Relaxed structures from a DFT study of N on O's site in amorphous InGaZnO4

They can include metastable forms and reference structures, such as a clean host or a free molecule. Learned potentials proposed many of the starting structures, and made any amorphous part.

A periodic cell (Ga24In24NO95Zn24, charge +1), relaxed in r2SCAN:
168
Lattice="12.9591 0 0 0 12.9591 0 0 0 12.9591" pbc="T T T"
O 12.884 8.689 0.011
Zn 1.329 10.089 0.045
O 7.653 0.387 0.127
Ga 9.212 12.227 0.064
O 3.383 5.776 0.248
O 10.443 0.591 0.299
In 5.415 6.086 0.343
In 10.271 2.638 0.573
Zn 8.844 8.202 0.821
In 12.072 6.874 0.959
Zn 11.96 12.728 0.986
O 0.496 1.037 1.077
O 7.601 6.761 1.141
Zn 11.524 9.893 1.087
O 0.104 11.212 1.094
O 9.568 4.467 1.261
O 2.763 9.644 1.294
O 6.609 2.521 1.462
In 4.356 11.034 1.519
In 2.507 4.403 1.573
O 10.514 8.226 1.615
O 3.392 12.854 1.586
O 6.014 9.542 1.77
O 8.941 11.39 1.832
Ga 7.175 0.834 1.85
Zn 1.541 12.401 1.863
O 3.883 2.911 2.032
O 0.962 6.793 2.127
O 5.597 5.269 2.259
Ga 7.332 10.758 2.416
O 6.228 12.292 2.368
O 0.693 3.894 2.487
O 10.946 2.52 2.597
Ga 5.545 3.414 2.674
Ga 3.535 1.291 2.795
In 1.6 8.707 2.775
O 11.457 5.878 2.918
Ga 7.478 6.264 2.933
In 12.883 1.98 3.041
O 8.536 0.998 3.09
O 11.827 12.816 3.141
Zn 9.922 12.527 3.19
In 10.107 4.274 3.304
Ga 0.326 5.51 3.267
O 11.727 9.995 3.335
O 1.842 1.127 3.505
O 1.475 11.068 3.492
O 2.909 5.257 3.575
Zn 10.596 7.621 3.604
O 8.087 4.657 3.677
N 12.484 8.752 3.7
O 4.395 10.974 3.765
O 6.032 7.076 3.94
In 5.299 9.078 3.934
O 5.033 1.423 3.959
Ga 4.636 5.765 3.988
O 8.601 7.376 4.044
Ga 12.674 11.44 3.984
O 7.24 10.049 4.079
O 3.208 8.513 4.171
Zn 5.476 12.509 4.291
O 5.415 4.061 4.481
Ga 2.813 11.045 4.745
In 8.194 1.161 5.061
O 0.458 5.492 5.091
O 12.914 1.746 5.185
O 9.592 12.073 5.164
Ga 1.739 1.206 5.438
O 10.778 4.037 5.394
Zn 7.233 4.468 5.365
O 3.11 12.778 5.401
Ga 7.372 7.716 5.489
Zn 8.237 10.719 5.527
In 2.347 4.769 5.63
O 11.058 7.147 5.596
O 6.887 12.56 5.674
O 4.058 6.14 5.801
In 12.726 8.835 5.843
O 12.892 11.05 5.787
In 4.871 2.512 5.933
O 2.757 2.73 5.879
Ga 11.765 5.464 5.945
O 5.793 8.694 6.033
O 7.096 2.639 6.057
Zn 11.462 2.358 6.246
In 3.187 8.116 6.257
O 2.924 10.252 6.415
O 7.056 6.07 6.498
O 8.557 8.941 6.484
O 9.622 1.493 6.604
Ga 10.079 7.944 6.938
Ga 9.95 12.6 6.908
O 1.226 7.867 6.956
O 1.346 0.318 7.253
O 4.808 0.962 7.429
Ga 5.325 5.968 7.362
O 11.312 9.25 7.35
Ga 0.059 11.931 7.365
In 3.375 12.153 7.403
Ga 6.378 12.747 7.453
O 4.87 4.123 7.555
O 2.076 5.062 7.73
O 12.2 5.522 7.718
Zn 8.086 2.391 7.757
O 5.315 11.327 7.784
O 8.701 11.686 7.936
O 11.467 12.737 7.862
O 4.293 7.471 7.995
In 5.537 9.315 8.072
O 12.451 2.472 8.156
O 9.59 6.813 8.246
Zn 8.056 5.716 8.509
Zn 8.712 9.82 8.466
O 7.19 0.901 8.645
Zn 1.363 1.724 8.627
In 0.895 6.605 8.605
Ga 3.365 4.167 8.662
O 8.322 3.845 8.903
Ga 12.216 4.12 8.869
O 0.265 10.984 8.983
O 6.226 6.1 9.147
Zn 11.936 9.531 9.169
O 2.976 2.485 9.265
O 7.184 9.054 9.262
Zn 11.638 1.047 9.369
O 2.85 12.406 9.383
In 4.877 1.476 9.533
Zn 8.569 12.922 9.644
O 9.858 1.437 9.824
O 12.364 7.692 9.819
O 4.252 9.423 9.78
O 10.054 9.293 9.931
O 10.818 4.444 10.068
In 4.078 7.385 10.142
Ga 9.403 3.184 10.229
O 0.478 4.66 10.153
O 3.882 5.162 10.179
In 10.385 6.997 10.181
Ga 1.22 12.027 10.184
Zn 5.923 4.595 10.349
O 0.404 0.777 10.416
O 2.021 7.117 10.4
Zn 7.099 7.626 10.523
O 5.318 12.736 10.552
O 5.888 2.735 10.742
O 8.509 6.387 10.799
In 3.984 11.173 10.774
O 8.415 11.745 11.187
Ga 9.258 10.071 11.381
In 2.218 5.139 11.526
Zn 0.515 7.696 11.476
Ga 12.064 4.814 11.606
O 1.994 11.149 11.574
O 5.488 7.597 11.787
Zn 6.531 12.345 11.903
O 8.81 3.197 11.962
In 0.704 1.992 12.234
O 6.593 4.807 12.238
O 10.802 6.172 12.207
O 11.909 3.107 12.278
O 8.024 9.027 12.277
Zn 6.81 2.805 12.44
O 0.397 5.871 12.48
O 5.221 10.927 12.521
O 2.122 3.368 12.594
In 8.645 5.348 12.623
O 10.41 10.77 12.635
Zn 6.098 9.212 12.729

A periodic cell (Ga24In24NO95Zn24, charge +1), relaxed in HSE06:
168
Lattice="12.9591 0 0 0 12.9591 0 0 0 12.9591" pbc="T T T"
O 7.632 0.386 0.133
Zn 1.325 10.095 0.056
Ga 9.198 12.24 0.071
O 3.389 5.746 0.239
O 10.426 0.6 0.32
In 5.411 6.075 0.332
In 10.289 2.645 0.562
Zn 8.853 8.196 0.827
In 12.091 6.884 0.947
Zn 11.951 12.743 1.013
O 0.491 1.045 1.082
O 7.615 6.753 1.145
Zn 11.534 9.889 1.056
O 0.095 11.22 1.095
O 9.57 4.454 1.248
O 2.744 9.65 1.322
O 6.608 2.522 1.469
In 4.342 11.023 1.525
In 2.522 4.383 1.565
O 10.537 8.222 1.604
O 3.389 12.839 1.605
O 5.996 9.556 1.777
O 8.915 11.403 1.833
Ga 7.179 0.839 1.857
Zn 1.531 12.406 1.882
O 3.888 2.898 2.026
O 0.957 6.814 2.128
O 5.586 5.279 2.246
Ga 7.309 10.773 2.417
O 6.22 12.307 2.373
O 0.715 3.898 2.478
O 10.973 2.54 2.579
Ga 5.54 3.432 2.654
Ga 3.541 1.284 2.8
In 1.603 8.704 2.8
O 11.469 5.873 2.901
Ga 7.489 6.286 2.938
In 12.894 1.993 3.043
O 8.522 1 3.115
Ga 0.338 5.512 3.25
Zn 9.908 12.521 3.204
O 11.819 12.806 3.155
In 10.12 4.277 3.285
O 11.756 9.973 3.355
O 1.847 1.138 3.505
O 1.47 11.079 3.513
O 2.92 5.252 3.567
Zn 10.625 7.621 3.599
O 8.116 4.689 3.675
N 12.511 8.764 3.729
O 4.393 10.967 3.772
O 6.027 7.082 3.932
O 5.013 1.413 3.982
Ga 4.64 5.767 3.983
O 8.598 7.403 4.043
In 5.301 9.081 3.95
Ga 12.668 11.433 3.996
O 7.224 10.065 4.077
O 3.211 8.516 4.184
Zn 5.481 12.503 4.291
O 5.42 4.059 4.462
Ga 2.816 11.047 4.75
In 8.174 1.153 5.074
O 0.474 5.481 5.073
O 12.923 1.749 5.175
O 9.589 12.049 5.173
Zn 7.233 4.459 5.342
Ga 1.744 1.216 5.436
O 10.799 4.036 5.371
O 3.094 12.774 5.417
Ga 7.378 7.712 5.493
Zn 8.266 10.677 5.515
In 2.357 4.775 5.62
O 11.062 7.13 5.596
O 6.88 12.57 5.689
O 4.057 6.15 5.795
O 12.886 11.046 5.801
In 4.868 2.515 5.927
O 2.764 2.743 5.867
Ga 11.785 5.455 5.928
In 12.731 8.841 5.856
O 5.813 8.697 6.037
O 7.086 2.637 6.055
Zn 11.463 2.353 6.237
In 3.185 8.116 6.261
O 2.932 10.249 6.415
O 7.056 6.066 6.486
O 8.575 8.919 6.491
O 9.61 1.479 6.587
Ga 10.093 7.918 6.94
Ga 9.945 12.594 6.906
O 1.23 7.87 6.955
O 1.346 0.324 7.256
O 4.796 0.976 7.442
Ga 5.331 5.974 7.356
O 11.319 9.223 7.353
Ga 0.058 11.944 7.365
In 3.366 12.15 7.404
O 4.861 4.138 7.54
Ga 6.346 12.761 7.451
O 2.082 5.075 7.717
O 12.212 5.513 7.703
Zn 8.072 2.374 7.759
O 5.301 11.332 7.783
O 11.474 12.771 7.828
O 4.308 7.479 7.991
O 8.746 11.669 7.962
In 5.534 9.326 8.07
O 12.455 2.484 8.164
O 9.591 6.819 8.268
Zn 8.068 5.691 8.477
Zn 8.712 9.801 8.473
O 7.19 0.877 8.643
Zn 1.363 1.723 8.637
In 0.89 6.603 8.593
Ga 3.364 4.178 8.65
O 8.356 3.831 8.886
Ga 12.219 4.129 8.869
O 0.23 11.006 8.992
O 6.247 6.084 9.134
Zn 11.923 9.529 9.173
O 2.981 2.498 9.255
O 7.17 9.045 9.252
Zn 11.642 1.05 9.358
O 2.833 12.38 9.372
In 4.857 1.477 9.547
Zn 8.586 12.908 9.636
O 9.865 1.429 9.836
O 12.353 7.682 9.807
O 4.257 9.427 9.781
O 10.046 9.292 9.957
O 10.83 4.431 10.072
O 0.481 4.674 10.148
In 4.059 7.4 10.133
Ga 9.416 3.177 10.226
O 3.874 5.176 10.168
In 10.376 7.011 10.198
Ga 1.21 12.025 10.187
O 0.412 0.779 10.432
Zn 5.905 4.597 10.356
O 2.018 7.114 10.378
Zn 7.081 7.597 10.495
O 5.267 12.752 10.584
O 5.88 2.734 10.733
O 8.52 6.411 10.842
In 3.967 11.168 10.775
O 8.398 11.748 11.199
Ga 9.243 10.081 11.397
In 2.22 5.137 11.522
Zn 0.502 7.676 11.456
Ga 12.072 4.816 11.601
O 1.986 11.134 11.562
O 5.472 7.585 11.782
Zn 6.51 12.332 11.906
O 8.818 3.2 11.955
In 0.703 1.992 12.245
O 6.594 4.806 12.24
O 10.825 6.173 12.2
O 11.923 3.112 12.277
O 8.022 9.05 12.307
Zn 6.819 2.8 12.431
O 0.408 5.868 12.475
O 5.195 10.914 12.523
O 2.116 3.366 12.578
In 8.642 5.338 12.628
O 10.396 10.788 12.639
Zn 6.094 9.206 12.729
O 12.89 8.687 12.947

A periodic cell (Ga24In24NO95Zn24, net moment 1 μB), relaxed in r2SCAN:
168
Lattice="12.9591 0 0 0 12.9591 0 0 0 12.9591" pbc="T T T"
O 7.561 0.433 0.154
O 10.416 0.605 0.238
Zn 1.155 10.182 0.201
O 3.309 5.766 0.296
In 5.347 6.179 0.394
Zn 11.263 9.786 0.537
In 10.228 2.637 0.594
Zn 8.752 8.287 0.818
In 11.986 6.885 0.953
O 0.431 0.941 1.125
O 2.761 9.677 1.126
Zn 11.827 12.716 1.145
O 7.657 6.775 1.206
O 9.624 4.503 1.265
O 12.621 10.947 1.31
O 6.64 2.563 1.516
In 2.503 4.302 1.588
O 10.469 8.321 1.576
In 4.337 11.024 1.569
O 3.493 12.92 1.623
O 6.065 9.572 1.674
O 8.932 11.38 1.691
Ga 7.082 0.832 1.9
O 3.984 2.933 2.032
Zn 1.643 12.677 2.085
O 0.807 6.93 2.159
O 5.583 5.362 2.266
Ga 7.323 10.798 2.323
O 0.607 3.94 2.422
O 6.163 12.273 2.442
O 10.93 2.491 2.619
In 2.254 8.295 2.556
Ga 5.613 3.559 2.675
Ga 3.669 1.34 2.841
O 11.458 5.989 2.966
Ga 7.634 6.289 3.003
O 4.141 7.67 3.029
O 8.467 0.944 3.113
In 12.879 2.032 3.08
Ga 12.573 10.914 3.249
Zn 9.803 12.451 3.218
O 11.681 12.55 3.174
In 10.15 4.309 3.318
Ga 0.349 5.551 3.278
O 1.396 11.29 3.353
O 1.927 1.291 3.5
O 2.821 5.22 3.549
Zn 10.616 7.832 3.642
O 8.105 4.606 3.663
O 4.23 10.714 3.788
Ga 4.564 5.997 3.853
In 5.492 9.003 3.904
O 7.383 9.985 3.937
O 11.942 9.354 3.969
O 5.051 1.316 4.087
O 6.311 6.959 4.142
O 8.797 7.317 4.144
Zn 5.133 12.339 4.431
O 5.351 4.106 4.471
N 2.061 8.867 4.593
Ga 2.467 10.798 4.867
In 8.035 1.02 5.077
O 0.497 5.465 5.098
O 12.916 1.714 5.16
O 9.397 12.046 5.171
Zn 7.158 4.465 5.318
Ga 1.743 1.137 5.44
O 10.828 4.05 5.377
O 3.05 12.582 5.387
In 2.401 4.739 5.61
O 11.265 7.233 5.628
Ga 7.468 7.649 5.566
Zn 8.061 10.661 5.552
O 4.03 6.24 5.738
O 6.708 12.407 5.735
In 12.827 8.921 5.842
In 4.854 2.535 5.928
O 2.74 2.69 5.896
Ga 11.809 5.481 5.945
O 7.056 2.607 6.037
O 5.984 8.786 6.029
O 0.663 10.882 5.96
Zn 11.436 2.311 6.216
In 3.007 8.053 6.378
O 8.636 8.935 6.488
O 9.567 1.453 6.562
O 7.097 6.006 6.57
O 3.457 10.13 6.657
Ga 10.199 8.007 6.939
Ga 9.923 12.553 6.869
O 1.104 7.922 7.19
O 1.374 0.356 7.262
O 11.339 9.402 7.302
O 4.74 0.993 7.437
Ga 5.327 5.997 7.358
Ga 0.147 11.872 7.37
In 3.369 12.135 7.448
O 4.819 4.171 7.518
Ga 6.31 12.787 7.506
O 11.532 12.763 7.641
Zn 8.108 2.395 7.704
O 2.075 5.099 7.706
O 12.151 5.461 7.736
O 4.28 7.45 8.016
In 5.287 9.445 7.978
O 8.706 11.707 7.984
O 12.425 2.452 8.131
O 9.611 6.838 8.198
O 5.308 11.491 8.23
Zn 8.076 5.688 8.428
Zn 8.536 9.782 8.373
Zn 1.37 1.729 8.638
O 7.129 0.972 8.665
Ga 3.345 4.213 8.668
In 0.802 6.532 8.667
O 8.388 3.834 8.854
Ga 12.156 4.068 8.89
O 6.245 6.071 9.14
O 0.09 11.063 9.092
O 6.988 9.078 9.189
Zn 11.843 9.548 9.165
Zn 11.607 0.99 9.257
O 2.958 2.537 9.288
O 2.692 12.331 9.393
In 4.876 1.555 9.544
Zn 8.524 12.949 9.608
O 9.855 1.41 9.821
O 12.266 7.703 9.825
O 9.904 9.289 9.84
O 4.083 9.458 9.821
O 10.793 4.406 10.112
Ga 9.371 3.155 10.241
O 0.439 4.652 10.156
O 3.858 5.182 10.207
In 10.298 7.035 10.18
In 4.002 7.428 10.152
Ga 1.093 12.05 10.269
O 0.332 0.83 10.425
Zn 5.905 4.662 10.416
O 1.966 7.065 10.425
Zn 7.01 7.6 10.39
O 5.943 2.798 10.737
O 4.966 0.022 10.844
O 8.446 6.414 10.815
In 3.848 11.224 10.826
O 8.178 11.811 11.144
Ga 9.027 10.133 11.208
Zn 0.471 7.677 11.441
Ga 12.015 4.811 11.628
In 2.181 5.112 11.558
O 1.826 11.286 11.738
O 5.434 7.599 11.774
Zn 6.366 12.441 11.935
O 8.778 3.217 11.976
O 10.751 6.188 12.205
O 7.957 9.059 12.237
In 0.636 1.948 12.265
O 11.891 3.117 12.341
O 6.542 4.852 12.325
O 10.297 10.895 12.306
Zn 6.779 2.832 12.479
O 0.347 5.862 12.503
O 5.138 10.951 12.516
O 2.077 3.316 12.618
Zn 6.03 9.254 12.648
In 8.609 5.379 12.653
O 12.802 8.691 12.859
Ga 9.125 12.296 12.927

A periodic cell (Ga24In24NO95Zn24, net moment 1 μB), relaxed in HSE06:
168
Lattice="12.9591 0 0 0 12.9591 0 0 0 12.9591" pbc="T T T"
O 7.542 0.433 0.159
Zn 1.164 10.173 0.193
O 10.399 0.609 0.269
O 3.314 5.744 0.274
In 5.342 6.156 0.374
Zn 11.287 9.794 0.527
In 10.248 2.639 0.586
Zn 8.762 8.277 0.815
In 12.006 6.9 0.939
O 0.426 0.95 1.135
O 7.682 6.761 1.213
O 2.75 9.684 1.154
Zn 11.823 12.725 1.174
O 9.621 4.481 1.256
O 12.64 10.949 1.312
O 6.628 2.563 1.522
In 2.519 4.302 1.574
O 10.49 8.32 1.556
In 4.324 11.023 1.573
O 3.479 12.908 1.639
O 6.04 9.594 1.679
O 8.896 11.389 1.695
Ga 7.087 0.84 1.906
O 3.972 2.922 2.024
Zn 1.631 12.68 2.112
O 5.563 5.361 2.246
O 0.807 6.958 2.166
Ga 7.291 10.813 2.327
O 0.635 3.957 2.411
O 6.151 12.295 2.446
O 10.968 2.512 2.603
In 2.275 8.287 2.563
Ga 5.592 3.566 2.659
Ga 3.665 1.335 2.842
O 11.47 5.986 2.943
Ga 7.662 6.311 3.01
O 4.157 7.675 3.02
O 8.455 0.947 3.135
In 12.907 2.071 3.081
Ga 12.567 10.898 3.247
Zn 9.775 12.431 3.231
O 11.648 12.506 3.176
In 10.171 4.309 3.301
Ga 0.359 5.563 3.263
O 1.375 11.301 3.388
O 1.928 1.298 3.504
O 2.833 5.223 3.538
Zn 10.63 7.83 3.636
O 8.15 4.644 3.673
Ga 4.57 6.005 3.84
O 4.23 10.719 3.795
In 5.48 9.007 3.91
O 7.348 10.006 3.941
O 11.957 9.344 3.991
O 5.023 1.315 4.101
O 6.317 6.958 4.13
O 8.793 7.364 4.139
Zn 5.152 12.338 4.424
O 5.358 4.1 4.454
N 2.113 8.871 4.59
Ga 2.463 10.803 4.876
In 8.034 1.018 5.091
O 12.926 1.718 5.146
O 0.51 5.46 5.078
O 9.39 12.032 5.186
Zn 7.157 4.46 5.294
Ga 1.749 1.147 5.444
O 10.855 4.051 5.356
O 3.034 12.579 5.408
Zn 8.078 10.638 5.548
In 2.413 4.752 5.598
O 11.258 7.22 5.638
Ga 7.457 7.652 5.562
O 4.027 6.25 5.73
O 6.71 12.432 5.744
In 4.853 2.539 5.923
O 2.747 2.708 5.877
Ga 11.829 5.477 5.935
In 12.798 8.935 5.874
O 7.053 2.606 6.032
O 5.976 8.779 6.024
O 0.672 10.858 6.002
Zn 11.442 2.308 6.205
In 3.008 8.055 6.384
O 8.629 8.916 6.5
O 9.564 1.443 6.553
O 7.094 6.006 6.556
O 3.452 10.12 6.676
Ga 10.187 7.98 6.945
Ga 9.922 12.549 6.874
O 1.099 7.901 7.157
O 1.374 0.366 7.266
O 11.316 9.377 7.319
Ga 5.332 6 7.353
Ga 0.153 11.887 7.378
In 3.367 12.124 7.45
O 4.732 1.011 7.452
O 4.811 4.184 7.504
Ga 6.286 12.808 7.502
O 11.539 12.778 7.62
Zn 8.099 2.386 7.704
O 2.077 5.108 7.693
O 12.162 5.452 7.726
O 4.288 7.447 8.017
In 5.285 9.445 7.976
O 8.746 11.689 8.004
O 12.426 2.46 8.143
O 9.608 6.833 8.224
O 5.302 11.487 8.192
Zn 8.082 5.664 8.4
Zn 8.537 9.772 8.388
Zn 1.367 1.734 8.646
O 7.14 0.956 8.656
Ga 3.344 4.224 8.655
In 0.799 6.534 8.651
O 8.415 3.821 8.847
Ga 12.159 4.075 8.893
O 6.265 6.052 9.132
O 0.062 11.084 9.102
O 6.976 9.067 9.179
Zn 11.824 9.556 9.176
Zn 11.612 0.988 9.253
O 2.959 2.55 9.279
O 2.684 12.309 9.384
In 4.847 1.551 9.559
Zn 8.532 12.938 9.605
O 9.864 1.401 9.832
O 12.255 7.697 9.812
O 4.092 9.457 9.823
O 9.894 9.288 9.874
O 10.805 4.39 10.118
In 3.988 7.436 10.146
Ga 9.386 3.145 10.239
O 0.44 4.665 10.154
O 3.85 5.191 10.196
In 10.292 7.045 10.197
Ga 1.091 12.05 10.27
O 0.343 0.828 10.448
Zn 5.891 4.653 10.415
O 1.964 7.062 10.399
Zn 7 7.581 10.374
O 5.918 2.788 10.736
In 3.837 11.215 10.823
O 4.965 12.956 10.816
O 8.459 6.451 10.869
Ga 9.022 10.142 11.236
O 8.179 11.816 11.158
Zn 0.459 7.655 11.419
In 2.18 5.108 11.545
Ga 12.024 4.811 11.627
O 1.831 11.268 11.721
O 5.417 7.589 11.773
Zn 6.354 12.424 11.935
O 8.787 3.217 11.97
O 10.774 6.184 12.202
In 0.638 1.948 12.28
O 11.906 3.119 12.344
O 6.549 4.848 12.319
O 7.948 9.09 12.27
O 10.288 10.907 12.328
Zn 6.789 2.826 12.47
O 0.359 5.862 12.499
O 5.112 10.947 12.517
O 2.069 3.318 12.605
In 8.611 5.367 12.66
Zn 6.018 9.252 12.653
O 12.81 8.691 12.835
Ga 9.111 12.305 12.941

A periodic cell (Ga24In24NO95Zn24, charge -1), relaxed in r2SCAN:
168
Lattice="12.9591 0 0 0 12.9591 0 0 0 12.9591" pbc="T T T"
O 7.566 0.424 0.147
O 10.412 0.616 0.225
Zn 1.167 10.166 0.244
O 3.336 5.727 0.29
In 5.35 6.214 0.431
Zn 11.259 9.794 0.536
In 10.218 2.648 0.595
Zn 8.741 8.296 0.805
In 12.009 6.904 0.962
O 0.436 0.943 1.126
Zn 11.825 12.73 1.135
O 7.649 6.785 1.206
O 2.75 9.659 1.184
O 9.595 4.504 1.269
O 12.605 10.963 1.306
O 6.634 2.546 1.507
In 2.506 4.297 1.591
O 10.46 8.321 1.55
O 6.084 9.568 1.648
In 4.332 11.004 1.576
O 3.485 12.905 1.623
O 8.938 11.384 1.687
Ga 7.08 0.816 1.893
O 3.981 2.915 2.037
Zn 1.635 12.658 2.089
O 0.837 6.948 2.169
O 5.632 5.332 2.272
Ga 7.325 10.795 2.315
O 0.616 3.937 2.435
O 6.159 12.263 2.429
O 10.934 2.51 2.612
Ga 5.612 3.535 2.678
In 2.276 8.325 2.708
Ga 3.663 1.321 2.844
O 4.207 7.625 2.898
O 11.467 5.996 2.951
Ga 7.629 6.27 2.999
O 8.46 0.941 3.111
In 12.875 2.023 3.088
Zn 9.803 12.45 3.221
O 11.678 12.598 3.162
In 10.162 4.327 3.319
Ga 0.358 5.566 3.272
Ga 12.536 10.932 3.256
O 1.369 11.276 3.351
O 1.921 1.276 3.506
O 2.845 5.21 3.545
Zn 10.597 7.881 3.638
O 8.119 4.598 3.675
Ga 4.577 5.998 3.832
O 4.225 10.686 3.785
In 5.485 8.977 3.884
O 7.385 9.965 3.918
O 11.784 9.447 3.98
O 5.044 1.289 4.092
O 8.799 7.304 4.131
O 6.319 6.946 4.154
O 5.36 4.079 4.471
Zn 5.077 12.312 4.464
N 1.926 8.85 4.694
Ga 2.403 10.745 4.889
In 8.013 1 5.075
O 0.515 5.447 5.092
O 12.916 1.708 5.169
O 9.373 12.046 5.169
Zn 7.156 4.458 5.32
Ga 1.742 1.118 5.447
O 10.843 4.048 5.377
O 3.039 12.552 5.388
Zn 8.045 10.64 5.541
In 2.422 4.734 5.604
O 11.292 7.223 5.596
Ga 7.489 7.651 5.56
O 4.053 6.225 5.726
In 12.935 8.916 5.744
O 6.685 12.391 5.742
In 4.853 2.523 5.928
O 2.743 2.678 5.886
Ga 11.827 5.482 5.941
O 7.053 2.595 6.038
O 6.022 8.811 6.015
O 0.623 10.959 5.955
Zn 11.434 2.308 6.22
In 2.976 8.057 6.356
O 8.673 8.93 6.472
O 9.559 1.45 6.552
O 7.107 6.006 6.566
O 3.474 10.138 6.708
Ga 10.258 8.019 6.913
Ga 9.915 12.55 6.865
O 1.379 0.373 7.28
Ga 5.328 5.999 7.34
O 1.123 7.972 7.3
O 11.408 9.396 7.259
O 4.734 0.988 7.442
Ga 0.128 11.894 7.382
O 4.829 4.166 7.515
In 3.355 12.126 7.461
Ga 6.302 12.778 7.515
Zn 8.112 2.395 7.698
O 2.076 5.074 7.702
O 12.16 5.462 7.734
O 11.514 12.787 7.652
O 4.284 7.45 7.998
In 5.27 9.454 7.96
O 8.703 11.701 7.982
O 12.425 2.454 8.144
O 9.631 6.859 8.181
O 5.309 11.5 8.277
Zn 8.091 5.704 8.414
Zn 8.546 9.76 8.351
O 7.129 0.974 8.662
Zn 1.375 1.736 8.653
Ga 3.357 4.209 8.663
In 0.819 6.527 8.678
O 8.405 3.843 8.834
Ga 12.16 4.075 8.892
O 6.253 6.072 9.131
Zn 11.897 9.513 9.114
O 0.07 11.089 9.107
O 6.985 9.072 9.161
Zn 11.604 0.996 9.271
O 2.966 2.538 9.299
O 2.683 12.338 9.412
In 4.885 1.557 9.549
Zn 8.525 12.948 9.6
O 9.847 1.417 9.825
O 12.273 7.696 9.845
O 9.915 9.295 9.819
O 4.093 9.457 9.832
O 10.796 4.408 10.114
In 4.009 7.427 10.136
Ga 9.368 3.166 10.235
O 0.441 4.654 10.162
O 3.864 5.181 10.198
In 10.301 7.051 10.173
Ga 1.086 12.047 10.291
O 0.326 0.832 10.442
Zn 5.904 4.681 10.425
Zn 7.009 7.606 10.375
O 1.981 7.056 10.452
O 5.952 2.811 10.732
O 8.45 6.42 10.802
In 3.846 11.227 10.826
O 4.953 0.039 10.869
O 8.175 11.81 11.132
Ga 9.036 10.138 11.185
Zn 0.486 7.683 11.452
Ga 12.014 4.824 11.633
In 2.192 5.111 11.562
O 5.438 7.597 11.77
O 1.822 11.266 11.753
Zn 6.364 12.435 11.935
O 8.772 3.231 11.97
O 10.752 6.193 12.207
O 7.961 9.063 12.212
In 0.628 1.955 12.272
O 11.886 3.129 12.349
O 6.534 4.874 12.334
O 10.296 10.902 12.295
Zn 6.769 2.856 12.482
O 0.353 5.862 12.512
O 5.131 10.95 12.514
O 2.077 3.312 12.618
In 8.607 5.393 12.647
Zn 6.031 9.258 12.629
O 12.798 8.7 12.857
Ga 9.128 12.296 12.922
